Relaxed structures from a DFT study of interstitial F in amorphous Ga-Zn oxide (Ga:Zn = 5:1)

They can include metastable forms and reference structures, such as a clean host or a free molecule. Learned potentials proposed many of the starting structures, and made any amorphous part.

A periodic cell (FGa60O102Zn12, charge -1), relaxed in r2SCAN:
175
Lattice="12.803 0 0 0 12.803 0 0 0 12.803" pbc="T T T"
O 0.341 2.174 0.015
Zn 11.752 10.635 0.01
O 2.409 8.174 0.124
O 7.644 9.292 0.069
Ga 2.387 9.97 0.217
Ga 9.56 3.161 0.3
O 10.086 1.437 0.449
Ga 3.946 7.237 0.397
O 5.339 0.258 0.574
O 7.608 6.327 0.586
O 8.994 11.769 0.62
Ga 2.056 2.214 0.734
O 11.009 4.285 0.798
O 10.449 9.274 0.826
O 12.614 7.282 0.866
Ga 7.146 12.485 0.953
O 5.532 4.243 1.062
Ga 5.848 2.154 1.167
Ga 7.015 7.943 1.181
O 11.941 12.261 1.181
O 2.265 0.381 1.319
O 1.072 10.506 1.427
O 3.846 10.545 1.377
O 8.325 3.605 1.605
Zn 1.164 6.007 1.588
O 5.221 8.034 1.646
Ga 3.959 12.398 1.57
Ga 7.091 4.998 1.727
Ga 8.72 10.144 1.656
Ga 10.205 12.707 1.739
O 3.115 6.142 1.854
O 7.316 1.282 2.024
Ga 11.425 8.126 1.963
O 4.374 2.251 2.235
O 1.905 3.319 2.205
Zn 3.789 4.166 2.231
Ga 0.742 12.362 2.157
O 6.984 11.169 2.259
Ga 10.966 5.029 2.504
O 8.12 8.599 2.566
O 10.316 6.794 2.742
Ga 4.443 9.311 2.771
O 9.885 11.041 2.842
O 12.725 5.319 2.927
Ga 8.668 2.331 2.987
O 0.07 1.114 3.103
Ga 1.24 9.609 3.074
O 9.963 0.972 3.218
O 7.381 5.821 3.293
O 2.773 8.635 3.337
O 4.579 12.588 3.305
O 12.502 8.679 3.378
O 10.168 3.772 3.519
Ga 1.213 2.475 3.692
Ga 3.431 6.648 3.653
Ga 9.01 7.576 3.843
O 1.226 11.378 3.766
Ga 4.359 1.5 3.909
O 4.376 4.99 3.907
Ga 6.169 11.651 3.856
O 4.925 7.649 4.256
O 5.16 10.139 4.288
Ga 11.391 0.838 4.449
O 2.793 2.177 4.63
Ga 6.358 6.506 4.598
Ga 9.784 10.622 4.595
Ga 0.338 5.183 4.7
O 1.963 6.118 4.726
O 8.191 2.67 4.754
O 10.167 8.804 4.87
O 5.422 2.508 5.021
O 0.431 3.405 5.089
O 6.56 0.069 5.16
Zn 11.979 8.033 5.237
Ga 9.798 3.492 5.3
O 7.858 7.42 5.25
O 8.038 10.68 5.261
O 10.848 11.927 5.351
Ga 1.441 12.224 5.369
Ga 4.746 4.18 5.521
O 0.106 0.651 5.599
O 10.898 2.099 5.753
O 11.997 6.11 5.769
Ga 4.558 9.017 5.755
O 3.067 0.033 5.85
Ga 6.985 1.837 5.894
O 5.813 5.573 6.092
O 0.93 8.422 6.179
Ga 2.085 6.971 6.343
Zn 7.865 8.994 6.29
Ga 3.042 1.98 6.542
O 9.657 4.791 6.519
O 3.793 7.504 6.587
O 3.361 10.214 6.628
Ga 7.37 11.871 6.596
Ga 12.572 2.285 6.691
O 0.679 11.22 6.768
O 3.571 3.794 6.873
O 5.977 8.659 7.025
Ga 11.768 11.98 6.951
O 8.069 0.699 7.096
Ga 1.678 9.755 7.207
Ga 3.991 12.072 7.23
O 6.694 3.103 7.324
Ga 11.278 5.331 7.417
O 5.685 11.401 7.376
O 1.483 1.814 7.5
Ga 5.48 6.785 7.502
O 4.414 1.215 7.604
O 12.23 3.744 7.838
Zn 8.141 4.472 7.788
O 1.739 6.091 7.885
O 7.931 10.435 7.889
O 12.052 0.632 8.088
O 7.188 6.162 8.206
O 11.945 6.929 8.392
O 10.923 11.035 8.351
Ga 5.524 2.357 8.548
Zn 3.205 4.827 8.492
O 9.48 8.278 8.544
Ga 6.143 9.984 8.542
O 2.812 11.963 8.729
Ga 1.233 0.402 8.785
Ga 8.407 1.283 8.828
O 9.159 2.93 8.815
Ga 0.837 7.259 8.945
O 1.342 9.118 8.939
Ga 9.451 10.12 8.909
O 10.057 5.393 9.032
O 4.431 6.335 8.966
Ga 7.942 7.431 9.218
O 6.69 1.295 9.538
Zn 0.421 3.263 9.478
O 6.538 8.505 9.649
Ga 10.566 7.076 9.657
Ga 11.275 12.538 9.669
O 9.338 12.799 9.732
O 0.326 11.909 9.81
O 4.557 3.254 9.866
Ga 10.2 3.814 10.029
O 2.102 4.177 9.977
O 1.488 1.629 10.136
O 5.374 10.726 10.126
Ga 1.113 10.376 10.316
Ga 3.848 11.726 10.287
F 11.445 1.513 10.477
Ga 3.117 2.283 10.572
Ga 5.136 6.584 10.615
O 1.145 6.898 10.727
O 9.008 10.196 10.695
O 4.221 0.631 10.793
O 11.896 4.032 10.754
O 8.799 7.069 10.809
O 6.252 5.181 11.023
O 11.24 7.874 11.137
Ga 6.021 0.884 11.219
Ga 2.073 5.383 11.323
Zn 6.305 9.456 11.404
O 2.644 10.809 11.351
Ga 9.055 11.933 11.421
O 9.088 3.904 11.525
O 10.994 11.957 11.51
Zn 8.031 5.519 11.649
O 0.338 9.665 11.816
O 7.299 12.518 11.846
Ga 5.089 3.991 11.873
O 3.819 5.687 11.874
O 5.145 7.911 11.86
Zn 9.475 8.648 11.883
Ga 0.096 7.826 11.959
O 6.183 2.465 12.166
O 3.326 2.885 12.337
Zn 11.793 0.851 12.378
Ga 12.442 3.857 12.498
O 1.068 4.944 12.759

A periodic cell (FGa60O102Zn12, charge -1), relaxed in HSE06:
175
Lattice="12.803 0 0 0 12.803 0 0 0 12.803" pbc="T T T"
O 0.343 2.176 0.018
Zn 11.745 10.641 0.007
O 2.425 8.188 0.124
O 7.641 9.284 0.07
Ga 2.399 9.976 0.223
Ga 9.56 3.167 0.309
Ga 3.946 7.241 0.399
O 10.086 1.445 0.452
O 5.344 0.25 0.589
O 7.591 6.322 0.592
O 8.994 11.772 0.62
Ga 2.053 2.209 0.734
O 11.013 4.28 0.809
O 10.451 9.275 0.831
O 12.616 7.29 0.859
Ga 7.151 12.485 0.956
O 5.532 4.226 1.058
Ga 5.85 2.139 1.168
Ga 7.019 7.942 1.187
O 11.943 12.264 1.186
O 2.27 0.382 1.324
O 1.084 10.514 1.423
O 3.848 10.552 1.384
O 8.323 3.6 1.611
Zn 1.162 6.009 1.581
O 5.223 8.047 1.637
Ga 3.961 12.401 1.58
Ga 7.085 4.987 1.726
Ga 8.723 10.147 1.652
Ga 10.207 12.71 1.737
O 3.118 6.15 1.857
O 7.323 1.283 2.018
Ga 11.43 8.127 1.959
O 4.388 2.246 2.242
O 1.916 3.306 2.206
Zn 3.795 4.162 2.235
Ga 0.745 12.365 2.157
O 6.989 11.177 2.264
Ga 10.969 5.033 2.51
O 8.131 8.6 2.558
O 10.321 6.799 2.743
Ga 4.439 9.307 2.77
O 9.876 11.051 2.842
O 12.725 5.322 2.932
Ga 8.671 2.328 2.989
O 0.084 1.11 3.114
Ga 1.244 9.617 3.066
O 9.98 0.983 3.209
O 7.345 5.805 3.287
O 2.773 8.645 3.336
O 4.577 12.592 3.313
O 12.511 8.683 3.366
O 10.159 3.788 3.522
Ga 1.225 2.47 3.695
Ga 3.432 6.643 3.656
Ga 9.031 7.605 3.843
O 1.223 11.38 3.762
Ga 4.366 1.504 3.912
O 4.347 4.979 3.921
Ga 6.16 11.652 3.853
O 4.921 7.645 4.25
O 5.164 10.132 4.283
Ga 11.399 0.843 4.449
O 2.798 2.159 4.635
Ga 6.361 6.515 4.596
Ga 9.791 10.635 4.594
Ga 0.346 5.186 4.7
O 1.958 6.136 4.73
O 8.203 2.654 4.757
O 10.181 8.819 4.857
O 5.428 2.507 5.023
O 0.449 3.41 5.082
O 6.573 0.062 5.154
O 7.866 7.427 5.229
Zn 11.993 8.033 5.231
Ga 9.802 3.491 5.297
O 8.06 10.683 5.28
O 10.855 11.935 5.349
Ga 1.436 12.223 5.366
Ga 4.752 4.178 5.525
O 0.107 0.652 5.599
O 10.916 2.111 5.742
O 12.001 6.106 5.767
Ga 4.557 9.021 5.756
O 3.057 0.022 5.858
Ga 6.989 1.834 5.894
O 5.809 5.581 6.084
O 0.933 8.426 6.192
Ga 2.092 6.985 6.344
Zn 7.85 8.998 6.279
Ga 3.044 1.974 6.544
O 9.667 4.776 6.526
O 3.801 7.507 6.58
O 3.359 10.209 6.634
Ga 7.368 11.871 6.599
Ga 12.586 2.292 6.681
O 0.67 11.213 6.754
O 3.581 3.784 6.874
O 5.977 8.661 7.02
Ga 11.77 11.983 6.951
O 8.059 0.699 7.103
Ga 1.675 9.762 7.212
Ga 3.986 12.069 7.231
O 6.693 3.094 7.325
Ga 11.285 5.327 7.416
O 5.681 11.399 7.37
O 1.485 1.806 7.493
Ga 5.483 6.788 7.5
O 4.416 1.208 7.597
O 12.246 3.747 7.828
Zn 8.14 4.471 7.787
O 1.746 6.116 7.886
O 7.925 10.448 7.898
O 12.061 0.624 8.089
O 7.19 6.171 8.201
O 10.911 11.045 8.346
O 11.945 6.929 8.393
Ga 5.521 2.348 8.544
Zn 3.192 4.83 8.483
O 9.476 8.285 8.548
Ga 6.144 9.995 8.542
O 2.813 11.969 8.73
Ga 1.227 0.402 8.784
Ga 8.404 1.285 8.831
O 9.145 2.935 8.84
Ga 0.833 7.268 8.945
O 1.337 9.124 8.94
Ga 9.445 10.126 8.908
O 10.071 5.393 9.034
O 4.44 6.327 8.96
Ga 7.937 7.439 9.213
O 6.688 1.294 9.537
Zn 0.421 3.268 9.481
Ga 10.56 7.08 9.646
O 6.546 8.522 9.636
O 9.339 0.007 9.736
Ga 11.275 12.534 9.667
O 0.326 11.901 9.802
O 4.553 3.231 9.866
Ga 10.187 3.827 10.043
O 2.097 4.189 9.975
O 1.502 1.631 10.124
O 5.359 10.719 10.122
Ga 1.108 10.375 10.321
Ga 3.84 11.718 10.287
F 11.46 1.495 10.474
Ga 3.127 2.262 10.576
Ga 5.109 6.551 10.622
O 1.132 6.903 10.728
O 9.018 10.204 10.692
O 4.227 0.614 10.803
O 11.885 4.01 10.763
O 8.786 7.064 10.797
O 6.231 5.163 11.032
O 11.221 7.858 11.137
Ga 6.026 0.879 11.215
Ga 2.06 5.387 11.321
Zn 6.289 9.434 11.399
O 2.636 10.808 11.352
Ga 9.055 11.936 11.418
O 9.09 3.92 11.542
O 10.989 11.96 11.51
Zn 8.011 5.526 11.649
O 5.142 7.887 11.849
O 0.321 9.66 11.807
Ga 5.08 3.972 11.883
O 3.802 5.683 11.878
Zn 9.464 8.647 11.876
O 7.303 12.523 11.852
Ga 0.074 7.828 11.95
O 6.171 2.451 12.17
O 3.323 2.875 12.334
Zn 11.786 0.854 12.382
Ga 12.439 3.853 12.502
O 1.058 4.944 12.753
